Relaxed structures from a DFT study of interstitial Fe inside the layer in free-standing monolayer 2H-MoS2

They can include metastable forms and reference structures, such as a clean host or a free molecule. Learned potentials proposed many of the starting structures, and made any amorphous part.

A slab (FeMo36S72, charge +1, net moment 1 μB), relaxed in HSE06:
109
Lattice="18.902 0 0 -9.451 16.3696 0 0 0 19" pbc="T T F"
S 6.313 1.823 7.946
S 9.438 1.823 7.947
S 7.875 4.552 7.947
S -1.576 4.757 7.867
S -3.169 7.336 7.945
S 0.017 7.336 7.945
S 3.159 7.285 7.947
S 6.304 7.273 7.947
S 9.446 7.273 7.947
S 12.591 7.284 7.947
S -4.72 10.007 7.941
S -1.576 10.02 7.942
S 1.568 10.008 7.941
S 4.722 9.991 7.947
S 11.029 9.991 7.946
S -6.258 12.687 7.944
S -3.137 12.724 7.942
S -0.015 12.724 7.942
S 3.105 12.686 7.945
S -7.695 15.356 7.867
S -4.665 15.445 7.944
S 1.513 15.445 7.945
S 4.543 15.355 7.867
S -1.576 15.453 7.941
S 0.012 1.826 8.004
S 3.176 1.82 7.954
S 12.575 1.819 7.955
S 15.739 1.826 8.004
S 1.588 4.57 7.954
S 4.733 4.553 7.952
S 11.017 4.552 7.952
S 14.162 4.569 7.955
S 7.875 9.994 7.952
S 6.287 12.709 7.954
S 9.463 12.709 7.954
S 7.875 15.446 8.004
Mo 6.328 -0.001 9.498
Mo 9.422 -0.001 9.498
Fe 17.326 0.91 9.514
Mo 4.743 2.728 9.498
Mo 7.875 2.736 9.498
Mo 11.007 2.727 9.499
Mo 1.622 2.756 9.5
Mo 14.13 2.755 9.501
Mo -1.575 3.132 9.502
Mo -3.16 5.537 9.5
Mo 0.008 5.537 9.499
Mo 3.158 5.473 9.498
Mo 6.305 5.46 9.498
Mo 9.445 5.46 9.498
Mo 12.593 5.473 9.499
Mo -4.74 8.21 9.498
Mo -1.576 8.221 9.498
Mo 1.588 8.21 9.498
Mo 4.731 8.181 9.498
Mo 7.875 8.179 9.498
Mo 11.019 8.181 9.498
Mo -6.287 10.889 9.498
Mo -3.147 10.916 9.498
Mo -0.005 10.916 9.498
Mo 3.135 10.889 9.498
Mo 6.29 10.898 9.498
Mo 9.46 10.898 9.498
Mo -7.812 13.594 9.499
Mo -4.695 13.624 9.498
Mo -1.576 13.637 9.498
Mo 1.543 13.624 9.498
Mo 4.66 13.594 9.499
Mo 7.875 13.587 9.5
Mo -9.103 16.168 9.501
Mo 5.95 16.168 9.502
Mo -6.228 16.338 9.499
Mo 3.076 16.338 9.499
S 0.016 1.828 11.004
S 3.178 1.819 11.044
S 6.313 1.823 11.049
S 9.437 1.823 11.05
S 12.573 1.819 11.045
S 15.736 1.827 11.004
S 1.589 4.571 11.044
S 4.734 4.553 11.044
S 7.875 4.552 11.049
S 11.016 4.553 11.045
S 14.161 4.571 11.045
S 3.159 7.285 11.049
S 6.304 7.273 11.049
S 9.446 7.273 11.049
S 12.591 7.285 11.049
S 4.721 9.991 11.05
S 7.875 9.993 11.044
S 11.029 9.991 11.049
S 6.286 12.708 11.045
S 9.464 12.707 11.044
S 7.876 15.442 11.003
S -1.576 4.76 11.133
S -3.169 7.338 11.052
S 0.017 7.338 11.052
S -4.72 10.008 11.054
S -1.576 10.02 11.054
S 1.568 10.008 11.054
S -6.257 12.686 11.052
S -3.137 12.724 11.053
S -0.015 12.724 11.054
S 3.104 12.686 11.052
S -7.692 15.354 11.132
S -4.664 15.445 11.052
S 1.511 15.445 11.052
S 4.54 15.354 11.133
S -1.576 15.453 11.054

A slab (FeMo36S72, net moment 2 μB), relaxed in HSE06:
109
Lattice="18.902 0 0 -9.451 16.3696 0 0 0 19" pbc="T T F"
Fe 9.429 16.356 7.278
S 3.192 1.843 8.605
S 6.323 1.823 8.623
S 9.458 1.821 8.625
S 12.596 1.82 8.62
S 15.741 1.823 8.607
S 0.01 1.857 8.594
S -1.576 4.559 8.616
S 1.591 4.566 8.614
S 4.741 4.564 8.623
S 7.886 4.552 8.626
S 11.031 4.551 8.626
S 14.177 4.554 8.622
S -3.147 7.281 8.625
S 0.003 7.282 8.624
S 3.154 7.284 8.623
S 6.307 7.28 8.625
S 9.457 7.277 8.626
S 12.606 7.278 8.625
S -4.719 10.003 8.625
S -1.573 10.005 8.626
S 1.574 10.004 8.625
S 4.72 9.998 8.622
S 7.874 9.998 8.62
S 11.032 10 8.622
S -6.29 12.725 8.616
S -3.143 12.731 8.623
S 0 12.73 8.625
S 3.141 12.726 8.621
S 6.282 12.71 8.614
S 9.45 12.72 8.607
S -7.838 15.45 8.594
S 7.815 15.425 8.589
S -4.701 15.464 8.614
S -1.566 15.459 8.623
S 1.568 15.457 8.622
S 4.697 15.454 8.614
Mo 17.314 2.732 10.15
Mo 11.023 13.628 10.15
Mo 3.198 0.041 10.159
Mo 6.315 -0.001 10.169
Mo 9.454 0.001 10.173
Mo 15.726 0.002 10.151
Mo 1.635 2.749 10.159
Mo 4.747 2.741 10.164
Mo 7.889 2.733 10.173
Mo 11.031 2.732 10.172
Mo 14.177 2.728 10.162
Mo -3.147 5.46 10.168
Mo 0.006 5.458 10.164
Mo 3.157 5.469 10.169
Mo 6.312 5.465 10.173
Mo 9.458 5.46 10.174
Mo 12.605 5.46 10.172
Mo -4.722 8.186 10.174
Mo -1.572 8.187 10.173
Mo 1.578 8.188 10.173
Mo 4.728 8.187 10.173
Mo 7.881 8.187 10.172
Mo 11.031 8.186 10.172
Mo -6.295 10.914 10.168
Mo -3.147 10.914 10.173
Mo 0 10.913 10.174
Mo 3.148 10.911 10.172
Mo 6.294 10.905 10.168
Mo 9.452 10.913 10.162
Mo -4.72 13.646 10.163
Mo -1.571 13.642 10.173
Mo 1.573 13.64 10.172
Mo 4.717 13.636 10.163
Mo 7.865 13.617 10.151
Mo 9.392 16.335 10.159
Mo 3.14 16.367 10.168
S 0.019 1.811 11.678
S 3.177 1.834 11.712
S 6.314 1.823 11.716
S 9.459 1.821 11.721
S 12.606 1.819 11.715
S 15.755 1.816 11.704
S -1.569 4.539 11.708
S 11.033 4.55 11.722
S 14.182 4.545 11.715
S 1.587 4.552 11.715
S 4.736 4.556 11.716
S 7.884 4.551 11.722
S -3.146 7.275 11.72
S 0.003 7.273 11.717
S 3.154 7.279 11.721
S 6.307 7.28 11.721
S 9.457 7.279 11.722
S 12.605 7.277 11.721
S -4.723 10.007 11.72
S -1.574 10.004 11.722
S 1.575 10.003 11.722
S 4.724 10.002 11.721
S 7.879 10.007 11.715
S 11.027 10.009 11.715
S -6.304 12.74 11.708
S -3.151 12.736 11.717
S 0 12.732 11.722
S 3.149 12.731 11.718
S 6.294 12.724 11.71
S 9.45 12.735 11.704
S 7.844 15.442 11.705
S -7.873 15.48 11.678
S -4.716 15.467 11.714
S -1.57 15.46 11.721
S 1.574 15.459 11.721
S 4.716 15.458 11.71

A slab (FeMo36S72, net moment 4 μB), relaxed in HSE06:
109
Lattice="18.902 0 0 -9.451 16.3696 0 0 0 19" pbc="T T F"
Fe -9.444 16.367 7.227
S 0.005 1.834 8.651
S 3.172 1.827 8.66
S 6.313 1.818 8.673
S 9.455 1.818 8.676
S 12.598 1.818 8.673
S 15.739 1.827 8.66
S 7.882 4.546 8.677
S 11.029 4.546 8.677
S -1.576 4.555 8.669
S 1.585 4.555 8.669
S 4.735 4.551 8.673
S 14.175 4.551 8.673
S -3.147 7.277 8.674
S 0.004 7.278 8.673
S 3.156 7.277 8.674
S 6.306 7.273 8.676
S 9.455 7.271 8.677
S 12.605 7.273 8.676
S -4.718 9.999 8.674
S -1.57 10.002 8.675
S 1.579 10.002 8.675
S 4.727 9.999 8.674
S 7.878 9.994 8.674
S 11.033 9.994 8.674
S -6.29 12.72 8.67
S -3.142 12.728 8.673
S 0.004 12.729 8.675
S 3.151 12.728 8.673
S 6.299 12.721 8.67
S 9.455 12.71 8.66
S -7.856 15.449 8.651
S 7.866 15.45 8.651
S -4.71 15.458 8.67
S -1.567 15.457 8.674
S 1.576 15.457 8.674
S 4.719 15.458 8.67
Mo 3.169 0.014 10.213
Mo 9.455 -0.001 10.223
Mo 15.742 0.015 10.212
Mo 1.601 2.731 10.212
Mo 4.734 2.729 10.217
Mo 7.883 2.728 10.224
Mo 11.028 2.728 10.224
Mo 14.176 2.729 10.217
Mo 17.31 2.731 10.212
Mo -3.148 5.459 10.22
Mo 0.004 5.457 10.216
Mo 3.157 5.459 10.22
Mo 6.307 5.456 10.224
Mo 9.455 5.455 10.226
Mo 12.603 5.456 10.224
Mo -4.722 8.183 10.223
Mo -1.571 8.184 10.222
Mo 1.579 8.184 10.222
Mo 4.73 8.183 10.223
Mo 7.88 8.18 10.224
Mo 11.031 8.18 10.224
Mo -6.293 10.907 10.221
Mo -3.145 10.911 10.223
Mo 0.004 10.911 10.224
Mo 3.153 10.911 10.222
Mo 6.302 10.907 10.22
Mo 9.455 10.906 10.218
Mo -4.719 13.638 10.216
Mo -1.57 13.639 10.223
Mo 1.578 13.639 10.222
Mo 4.728 13.638 10.216
Mo 7.887 13.619 10.212
Mo 11.024 13.618 10.213
Mo -9.447 16.368 10.232
Mo -3.141 16.367 10.22
Mo 3.15 16.367 10.22
S 0.004 1.826 11.757
S 3.161 1.821 11.765
S 6.306 1.818 11.768
S 9.455 1.817 11.772
S 12.605 1.817 11.768
S 15.75 1.82 11.765
S -1.573 4.545 11.763
S 1.582 4.545 11.763
S 4.731 4.546 11.768
S 7.88 4.545 11.773
S 11.03 4.545 11.773
S 14.18 4.546 11.768
S -3.146 7.274 11.77
S 0.004 7.272 11.768
S 3.154 7.274 11.77
S 6.305 7.273 11.772
S 9.455 7.273 11.773
S 12.606 7.273 11.772
S -4.72 10.001 11.771
S -1.571 10.002 11.771
S 1.579 10.002 11.771
S 4.729 10.001 11.77
S 7.88 10.001 11.768
S 11.03 10.001 11.768
S -6.297 12.728 11.764
S -3.147 12.731 11.768
S 0.004 12.73 11.771
S 3.156 12.731 11.768
S 6.306 12.728 11.763
S 9.455 12.723 11.765
S -7.864 15.454 11.757
S -4.72 15.46 11.764
S -1.57 15.458 11.771
S 1.579 15.458 11.77
S 4.729 15.46 11.763
S 7.873 15.454 11.758

A slab (FeMo36S72, charge -1, net moment 1 μB), relaxed in r2SCAN+rVV10:
109
Lattice="19.0338 0 0 -9.5169 16.4837 0 0 0 19" pbc="T T F"
S 0.103 2.308 7.696
S 7.57 15.241 7.696
S 15.864 1.83 7.904
S 12.659 1.817 8.004
S 14.273 4.612 8.004
S -1.588 4.772 7.951
S 4.59 15.473 7.951
S 3.219 1.821 8.067
S 6.356 1.831 8.085
S 9.503 1.825 8.065
S 4.776 4.593 8.096
S 7.931 4.582 8.088
S 11.095 4.584 8.053
S 1.644 4.686 8.056
S 6.344 7.327 8.11
S 9.515 7.325 8.088
S 12.688 7.343 8.065
S -3.175 7.391 8.057
S 0.016 7.397 8.073
S 3.186 7.355 8.108
S 4.74 10.048 8.108
S -4.753 10.087 8.083
S -1.587 10.097 8.092
S 1.577 10.079 8.105
S 7.928 10.052 8.096
S 11.109 10.064 8.086
S 6.281 12.717 8.057
S -6.325 12.807 8.093
S -3.171 12.82 8.095
S -0.021 12.81 8.092
S 3.119 12.771 8.073
S 9.55 12.786 8.067
S -7.882 15.54 8.112
S 1.529 15.538 8.057
S -4.736 15.558 8.093
S -1.595 15.557 8.083
Fe 17.928 0.638 8.235
Mo -1.558 2.924 9.405
Mo 6.206 16.372 9.405
Mo 14.288 2.74 9.508
Mo 1.623 2.806 9.548
Mo 7.898 13.676 9.548
Mo 6.359 -0.002 9.644
Mo 7.941 2.747 9.637
Mo 11.11 2.741 9.593
Mo 4.773 2.751 9.638
Mo -3.169 5.538 9.574
Mo 9.527 5.489 9.633
Mo 12.699 5.492 9.593
Mo -0.001 5.556 9.594
Mo 11.108 8.234 9.638
Mo -4.76 8.254 9.629
Mo -1.587 8.269 9.638
Mo -6.336 10.978 9.644
Mo 9.521 10.975 9.638
Mo 1.563 13.724 9.638
Mo 4.704 13.707 9.594
Mo -0.011 16.479 9.629
Mo 3.137 16.46 9.574
Mo 3.193 5.527 9.651
Mo 6.356 5.494 9.657
Mo 4.76 8.241 9.675
Mo 7.937 8.233 9.657
Mo 1.588 8.261 9.663
Mo -3.173 10.994 9.653
Mo -0.009 10.994 9.661
Mo 3.157 10.978 9.663
Mo 6.328 10.955 9.652
Mo -7.905 13.711 9.65
Mo -4.745 13.729 9.655
Mo -1.59 13.735 9.653
Mo -9.403 16.419 9.712
Mo -6.31 16.475 9.651
S 15.923 1.796 10.95
S -0.011 1.901 11.036
S 7.866 15.543 11.036
S 12.737 1.83 11.105
S 14.301 4.539 11.105
S -1.591 4.6 11.119
S 4.737 15.562 11.119
S 6.355 1.835 11.197
S 9.544 1.834 11.176
S 3.154 1.855 11.162
S 1.577 4.589 11.152
S 4.766 4.575 11.206
S 7.952 4.572 11.2
S 11.133 4.562 11.16
S -3.178 7.324 11.173
S -0.009 7.337 11.196
S 3.17 7.333 11.227
S 6.358 7.319 11.221
S 9.534 7.312 11.2
S 12.701 7.302 11.176
S -4.758 10.065 11.203
S -1.595 10.077 11.213
S 1.574 10.08 11.226
S 4.751 10.073 11.227
S 7.938 10.069 11.206
S 11.106 10.063 11.197
S -6.332 12.796 11.205
S -3.17 12.819 11.215
S -0.007 12.827 11.213
S 3.158 12.824 11.196
S 6.331 12.824 11.152
S 9.488 12.826 11.163
S -4.73 15.57 11.205
S -1.579 15.572 11.202
S 1.585 15.574 11.173
S -7.798 15.492 11.304

A slab (FeMo36S72, charge -2), relaxed in r2SCAN+rVV10:
109
Lattice="19.0338 0 0 -9.5169 16.4837 0 0 0 19" pbc="T T F"
S 0.076 2.264 7.696
S 7.596 15.286 7.695
S 15.896 1.812 7.933
S -1.583 4.779 7.926
S 4.587 15.465 7.925
S 9.509 1.822 8.043
S 12.677 1.811 7.993
S 11.106 4.577 8.033
S 14.287 4.6 7.993
S 1.63 4.679 8.034
S 12.694 7.338 8.043
S -3.172 7.392 8.036
S 0.013 7.402 8.049
S 6.28 12.733 8.034
S 3.113 12.772 8.048
S 1.529 15.535 8.035
S 3.21 1.808 8.052
S 6.354 1.827 8.063
S 4.771 4.588 8.069
S 7.934 4.578 8.061
S 6.345 7.326 8.08
S 9.519 7.323 8.061
S 3.181 7.354 8.078
S -4.753 10.089 8.061
S -1.59 10.101 8.067
S 1.573 10.081 8.076
S 4.738 10.052 8.077
S 7.929 10.058 8.069
S 11.112 10.067 8.063
S -6.323 12.81 8.076
S -3.173 12.821 8.074
S -0.026 12.81 8.066
S 9.556 12.8 8.052
S -7.889 15.544 8.118
S -4.739 15.554 8.076
S -1.597 15.555 8.061
Fe 17.913 0.647 8.316
Mo -1.551 2.971 9.42
Mo 6.169 16.341 9.42
Mo 14.305 2.73 9.505
Mo 1.609 2.799 9.525
Mo 7.898 13.69 9.525
Mo 4.771 2.749 9.614
Mo 7.943 2.744 9.612
Mo 11.116 2.735 9.573
Mo -3.157 5.547 9.56
Mo 3.188 5.527 9.622
Mo 6.356 5.492 9.626
Mo 9.53 5.487 9.606
Mo 12.707 5.489 9.574
Mo -0.011 5.569 9.575
Mo 4.759 8.242 9.642
Mo 7.938 8.233 9.626
Mo 11.111 8.233 9.612
Mo -4.758 8.257 9.606
Mo -1.586 8.277 9.615
Mo 1.587 8.266 9.634
Mo -6.333 10.978 9.623
Mo -3.172 10.995 9.631
Mo -0.011 10.996 9.635
Mo 3.152 10.976 9.634
Mo 6.324 10.959 9.621
Mo 9.522 10.978 9.614
Mo -7.895 13.709 9.643
Mo -4.742 13.727 9.64
Mo -1.591 13.734 9.63
Mo 1.556 13.719 9.614
Mo 4.689 13.709 9.574
Mo 3.135 16.445 9.559
Mo -6.303 16.466 9.643
Mo -3.157 16.479 9.623
Mo -0.012 16.476 9.606
Mo -9.414 16.425 9.711
S 15.935 1.789 10.947
S -0.01 1.91 11.036
S 7.859 15.538 11.035
S 12.741 1.821 11.09
S 3.149 1.858 11.141
S 14.31 4.539 11.091
S -1.587 4.635 11.13
S 1.575 4.59 11.123
S 11.136 4.559 11.136
S 6.329 12.825 11.123
S 9.482 12.828 11.141
S 4.71 15.541 11.129
S 6.355 1.836 11.172
S 9.545 1.832 11.152
S 4.763 4.577 11.175
S 7.952 4.572 11.17
S -3.176 7.335 11.153
S -0.007 7.349 11.173
S 3.169 7.334 11.195
S 6.357 7.319 11.187
S 9.534 7.311 11.17
S 12.703 7.302 11.152
S -4.757 10.065 11.181
S -1.594 10.081 11.191
S 1.573 10.081 11.198
S 4.75 10.073 11.195
S 7.934 10.07 11.175
S 11.105 10.062 11.172
S -6.326 12.789 11.192
S -3.166 12.817 11.196
S -0.01 12.824 11.191
S 3.149 12.815 11.173
S -4.721 15.567 11.192
S -1.578 15.571 11.18
S 1.577 15.567 11.153
S -7.784 15.483 11.305

A slab (FeMo36S72, charge -2, net moment 2 μB), relaxed in r2SCAN+rVV10:
109
Lattice="19.0338 0 0 -9.5169 16.4837 0 0 0 19" pbc="T T F"
S 0.105 2.302 7.697
S 7.573 15.241 7.696
S 15.86 1.831 7.904
S 12.659 1.816 8.009
S 14.272 4.611 8.009
S -1.587 4.77 7.952
S 4.591 15.472 7.952
S 3.22 1.819 8.073
S 6.355 1.831 8.094
S 9.502 1.824 8.073
S 4.776 4.591 8.103
S 7.932 4.581 8.097
S 11.095 4.583 8.059
S 1.643 4.685 8.062
S 6.343 7.326 8.12
S 9.515 7.323 8.097
S 12.688 7.341 8.073
S -3.177 7.389 8.062
S 0.016 7.396 8.08
S 3.186 7.354 8.115
S 4.74 10.046 8.115
S -4.754 10.084 8.091
S -1.586 10.096 8.1
S 1.577 10.078 8.112
S 7.928 10.05 8.102
S 11.108 10.064 8.094
S 6.279 12.717 8.062
S -6.324 12.805 8.1
S -3.171 12.819 8.104
S -0.021 12.808 8.1
S 3.119 12.771 8.079
S 9.551 12.784 8.072
S -7.877 15.537 8.112
S 1.528 15.539 8.062
S -4.735 15.556 8.1
S -1.594 15.557 8.092
Fe 17.916 0.644 8.236
Mo -1.562 2.923 9.405
Mo 6.204 16.374 9.405
Mo 14.289 2.738 9.51
Mo 1.621 2.804 9.549
Mo 7.898 13.677 9.548
Mo 7.94 2.746 9.644
Mo 11.111 2.741 9.598
Mo 4.771 2.751 9.643
Mo -3.165 5.534 9.576
Mo 9.529 5.487 9.639
Mo 12.698 5.489 9.598
Mo -0.004 5.554 9.596
Mo 11.108 8.233 9.644
Mo -4.761 8.251 9.634
Mo -1.589 8.265 9.642
Mo -6.336 10.976 9.65
Mo 9.519 10.975 9.642
Mo 1.563 13.726 9.642
Mo 4.704 13.709 9.596
Mo -0.01 16.48 9.634
Mo 3.14 16.457 9.576
Mo 3.194 5.525 9.657
Mo 6.355 5.492 9.663
Mo 4.759 8.241 9.68
Mo 7.938 8.233 9.663
Mo 1.588 8.26 9.668
Mo -3.174 10.992 9.658
Mo -0.007 10.992 9.666
Mo 3.157 10.977 9.667
Mo 6.328 10.954 9.656
Mo -7.906 13.712 9.654
Mo -4.746 13.728 9.661
Mo -1.59 13.735 9.658
Mo -9.401 16.416 9.704
Mo -6.312 16.473 9.655
Mo -3.157 16.481 9.65
S 15.923 1.795 10.95
S -0.014 1.895 11.031
S 7.868 15.547 11.031
S 12.74 1.828 11.105
S 14.303 4.535 11.105
S -1.59 4.597 11.121
S 4.74 15.561 11.12
S 6.353 1.835 11.201
S 9.545 1.833 11.179
S 3.151 1.854 11.164
S 1.575 4.586 11.152
S 4.765 4.573 11.21
S 7.953 4.571 11.204
S 11.134 4.56 11.164
S -3.179 7.32 11.176
S -0.01 7.333 11.197
S 3.17 7.332 11.23
S 6.356 7.319 11.224
S 9.534 7.309 11.203
S 12.701 7.3 11.179
S -4.759 10.061 11.205
S -1.594 10.075 11.215
S 1.574 10.079 11.228
S 4.752 10.072 11.23
S 7.938 10.07 11.21
S 11.103 10.064 11.2
S -6.333 12.796 11.207
S -3.17 12.818 11.217
S -0.006 12.825 11.216
S 3.16 12.825 11.197
S 6.332 12.826 11.151
S 9.485 12.827 11.163
S -4.731 15.569 11.208
S -1.577 15.573 11.206
S 1.587 15.575 11.176
S -7.805 15.494 11.304

A slab (FeMo36S72, charge +1, net moment 1 μB), relaxed in HSE06:
109
Lattice="18.902 0 0 -9.451 16.3696 0 0 0 19" pbc="T T F"
Fe -0.007 0.009 7.26
S -0.02 1.836 8.632
S 3.169 1.823 8.608
S 6.314 1.822 8.616
S 9.446 1.824 8.621
S 12.576 1.829 8.617
S 15.714 1.845 8.621
S -1.587 4.595 8.596
S 1.585 4.554 8.615
S 4.732 4.555 8.62
S 7.875 4.554 8.622
S 11.017 4.557 8.623
S 14.159 4.57 8.617
S -3.152 7.29 8.619
S 0.007 7.282 8.622
S 3.156 7.28 8.621
S 6.303 7.278 8.623
S 9.448 7.278 8.622
S 12.598 7.283 8.621
S -4.711 9.997 8.617
S -1.564 10.004 8.62
S 1.582 10.004 8.622
S 4.728 10.002 8.621
S 7.876 10 8.62
S 11.033 9.997 8.616
S -6.267 12.701 8.61
S -3.129 12.724 8.615
S 0.009 12.729 8.62
S 3.152 12.729 8.621
S 6.303 12.726 8.615
S 9.46 12.719 8.607
S -7.775 15.406 8.552
S -4.678 15.453 8.611
S -1.559 15.457 8.617
S 1.566 15.46 8.619
S 4.682 15.453 8.596
S 7.855 15.475 8.631
Mo -7.849 13.616 10.148
Mo -6.261 16.365 10.148
Mo 6.324 0 10.164
Mo 9.452 0.004 10.17
Mo 12.586 0.005 10.165
Mo 15.654 0.012 10.158
Mo 1.594 2.729 10.153
Mo 4.734 2.727 10.161
Mo 7.876 2.735 10.17
Mo 11.014 2.736 10.17
Mo 14.15 2.748 10.163
Mo 17.271 2.813 10.158
Mo -3.158 5.474 10.165
Mo 0 5.457 10.163
Mo 3.153 5.461 10.168
Mo 6.303 5.461 10.171
Mo 9.446 5.463 10.172
Mo 12.592 5.47 10.17
Mo -4.725 8.189 10.17
Mo -1.571 8.189 10.169
Mo 1.583 8.186 10.171
Mo 4.73 8.187 10.172
Mo 7.877 8.187 10.171
Mo 11.024 8.188 10.17
Mo -6.286 10.899 10.164
Mo -3.139 10.91 10.168
Mo 0.008 10.912 10.171
Mo 3.156 10.912 10.171
Mo 6.302 10.915 10.167
Mo 9.46 10.912 10.16
Mo -4.703 13.633 10.16
Mo -1.563 13.639 10.168
Mo 1.578 13.642 10.169
Mo 4.729 13.648 10.162
Mo 7.888 13.63 10.153
Mo -9.294 16.283 10.177
S -0.029 1.809 11.661
S 3.16 1.813 11.705
S 6.305 1.82 11.715
S 9.445 1.824 11.72
S 12.584 1.828 11.716
S 15.727 1.837 11.697
S 1.579 4.539 11.71
S 4.727 4.545 11.714
S -1.584 4.583 11.727
S 7.874 4.552 11.721
S 11.019 4.555 11.72
S 14.164 4.564 11.717
S -3.151 7.286 11.718
S 0.006 7.275 11.715
S 3.155 7.276 11.721
S 6.303 7.278 11.721
S 9.449 7.281 11.721
S 12.598 7.284 11.72
S -4.715 10.002 11.719
S -1.566 10.004 11.72
S 1.582 10.004 11.72
S 4.731 10.006 11.72
S 7.882 10.009 11.714
S 11.031 10.006 11.715
S -6.278 12.715 11.705
S -3.137 12.729 11.716
S 0.008 12.731 11.72
S 3.158 12.733 11.714
S 6.313 12.74 11.71
S 9.465 12.733 11.704
S -7.788 15.413 11.74
S -4.696 15.455 11.706
S -1.565 15.459 11.719
S 1.57 15.462 11.718
S 4.694 15.457 11.726
S 7.873 15.496 11.66

A slab (FeMo36S72, net moment 2 μB), relaxed in HSE06:
109
Lattice="18.902 0 0 -9.451 16.3696 0 0 0 19" pbc="T T F"
Fe -0.014 0.034 7.277
S 3.149 1.838 8.607
S 6.295 1.827 8.623
S 9.438 1.825 8.626
S 12.581 1.827 8.623
S 15.726 1.838 8.607
S -0.014 1.892 8.595
S -1.598 4.583 8.616
S 1.571 4.583 8.616
S 4.717 4.563 8.622
S 7.864 4.553 8.627
S 11.011 4.553 8.627
S 14.159 4.563 8.622
S -3.165 7.293 8.624
S -0.013 7.296 8.623
S 3.138 7.293 8.624
S 6.286 7.28 8.627
S 9.438 7.276 8.627
S 12.589 7.28 8.626
S -4.734 10.007 8.624
S -1.587 10.014 8.626
S 1.56 10.015 8.626
S 4.707 10.007 8.624
S 7.856 9.994 8.623
S 11.02 9.994 8.623
S -6.305 12.721 8.616
S -3.158 12.736 8.624
S -0.013 12.739 8.626
S 3.132 12.736 8.624
S 6.278 12.721 8.616
S 9.438 12.698 8.605
S -7.857 15.444 8.593
S 7.83 15.444 8.594
S -4.726 15.466 8.617
S -1.585 15.466 8.625
S 1.558 15.466 8.625
S 4.699 15.466 8.617
Mo 3.15 0.023 10.151
Mo 6.291 0.006 10.169
Mo 9.438 0.008 10.175
Mo 12.584 0.006 10.169
Mo 15.725 0.023 10.151
Mo -0.014 0.063 10.157
Mo 4.713 2.739 10.163
Mo 7.864 2.735 10.173
Mo 11.011 2.735 10.173
Mo 14.162 2.739 10.163
Mo 1.581 2.758 10.153
Mo 17.294 2.758 10.153
Mo -0.013 5.476 10.165
Mo 3.14 5.476 10.169
Mo 6.289 5.463 10.173
Mo 9.438 5.461 10.175
Mo 12.586 5.463 10.173
Mo 15.735 5.476 10.17
Mo -1.589 8.198 10.174
Mo 1.562 8.198 10.174
Mo 4.712 8.192 10.174
Mo 7.861 8.183 10.174
Mo 11.014 8.183 10.174
Mo 14.163 8.192 10.174
Mo -3.162 10.92 10.174
Mo -0.013 10.923 10.175
Mo 3.135 10.92 10.174
Mo 6.28 10.913 10.17
Mo 9.438 10.902 10.165
Mo 12.595 10.913 10.17
Mo -4.738 13.646 10.164
Mo -1.587 13.648 10.174
Mo 1.561 13.648 10.174
Mo 4.712 13.646 10.164
Mo 7.874 13.596 10.159
Mo 11.001 13.596 10.159
S 3.136 1.829 11.707
S 6.284 1.826 11.716
S 9.438 1.826 11.722
S 12.591 1.826 11.716
S 15.739 1.829 11.707
S -0.013 1.857 11.701
S -1.592 4.565 11.711
S 1.565 4.565 11.711
S 4.711 4.554 11.716
S 7.862 4.552 11.723
S 11.013 4.552 11.723
S 14.164 4.554 11.716
S -3.164 7.288 11.722
S -0.013 7.287 11.719
S 3.137 7.288 11.722
S 6.286 7.279 11.722
S 9.438 7.278 11.723
S 12.589 7.279 11.722
S -4.737 10.01 11.722
S -1.588 10.014 11.723
S 1.562 10.014 11.723
S 4.71 10.01 11.722
S 7.86 10.003 11.717
S 11.015 10.003 11.717
S -6.315 12.732 11.714
S -3.166 12.741 11.718
S -0.013 12.741 11.723
S 3.14 12.741 11.718
S 6.289 12.733 11.713
S 9.437 12.716 11.713
S -7.901 15.461 11.68
S -4.746 15.47 11.709
S -1.59 15.467 11.721
S 1.563 15.467 11.721
S 4.719 15.47 11.709
S 7.874 15.461 11.681
